Relaxed point defects in Zn19Hf20N40 (Cm)

Each is one defect in a periodic cell, named by the atoms that it adds and removes. Nearby atoms may have rearranged, and its site needn't be the most stable one. Unless it was free, the lattice is the bulk crystal's, which may come from another functional.

One interstitial H atom (HHf20N40Zn19), relaxed in r2SCAN with the lattice free:
80
Lattice="-5.9804 -8.1166 0.0015 -5.9804 8.1166 0.0015 5.2857 0 -9.9266" pbc="T T T"
Zn -0.71 -4.912 -9.923
Zn -0.71 4.904 -9.923
Hf 1.841 -3.263 -9.655
Hf -4.237 -1.595 -9.693
Hf -4.237 1.587 -9.693
Hf 1.841 3.255 -9.655
Hf 1.808 -0.004 -9.649
N -0.194 -6.414 -8.571
N -0.217 -3.236 -8.641
N -0.228 -0.004 -8.641
N -0.217 3.228 -8.641
N -0.194 6.406 -8.571
N -3.703 -3.248 -8.388
N 2.263 -1.625 -8.377
N -3.748 -0.004 -8.393
N 2.263 1.616 -8.377
N -3.703 3.239 -8.388
Zn -1.992 -6.487 -7.508
Zn -2.002 -3.257 -7.482
Zn -2.041 -0.004 -7.489
Zn -2.002 3.248 -7.482
Zn -1.992 6.478 -7.508
Hf -5.533 -0.004 -7.26
Hf -5.416 -3.232 -7.169
Hf 0.522 -1.633 -7.172
Hf 0.522 1.624 -7.172
Hf -5.416 3.223 -7.169
N -1.55 -1.621 -6.164
N -7.544 -0.004 -6.165
N -1.55 1.613 -6.164
N -1.546 -4.861 -6.148
N -1.546 4.852 -6.148
N -5.03 -4.897 -5.873
N -5.036 -1.612 -5.895
N 0.943 -0.004 -5.887
N -5.036 1.603 -5.895
N -5.03 4.888 -5.873
Zn -3.324 -4.881 -4.979
Zn -3.336 -1.615 -5
Zn 2.651 -0.004 -4.982
Zn -3.336 1.607 -5
Zn -3.324 4.872 -4.979
Hf -0.796 -3.261 -4.706
Hf -6.774 -1.621 -4.706
Hf -0.799 -0.004 -4.697
Hf -6.774 1.613 -4.706
Hf -0.796 3.253 -4.706
N -2.862 -6.491 -3.68
N -2.872 -3.242 -3.674
N -2.868 -0.004 -3.671
N -2.872 3.234 -3.674
N -2.862 6.482 -3.68
N -6.36 -3.247 -3.412
N -0.384 -1.628 -3.41
N -6.339 -0.004 -3.432
N -0.384 1.619 -3.41
N -6.36 3.239 -3.412
Zn -4.666 -6.545 -2.493
Zn -4.665 -3.263 -2.496
Zn -4.653 -0.004 -2.51
Zn -4.665 3.255 -2.496
Zn -4.666 6.536 -2.493
Hf -8.102 -3.23 -2.209
Hf -2.135 -1.66 -2.24
Hf -8.077 -0.004 -2.185
Hf -2.135 1.651 -2.24
Hf -8.102 3.222 -2.209
N -4.205 -4.87 -1.204
N -4.186 -1.617 -1.2
N -10.075 -0.004 -1.246
N -4.186 1.609 -1.2
N -4.205 4.862 -1.204
N -7.682 -4.873 -0.933
N -7.684 -1.637 -0.918
N -1.693 -0.004 -0.926
N -7.684 1.628 -0.918
N -7.682 4.864 -0.933
H -0.788 -0.004 -0.449
Zn -5.987 -1.643 -0.016
Zn -5.987 1.634 -0.016
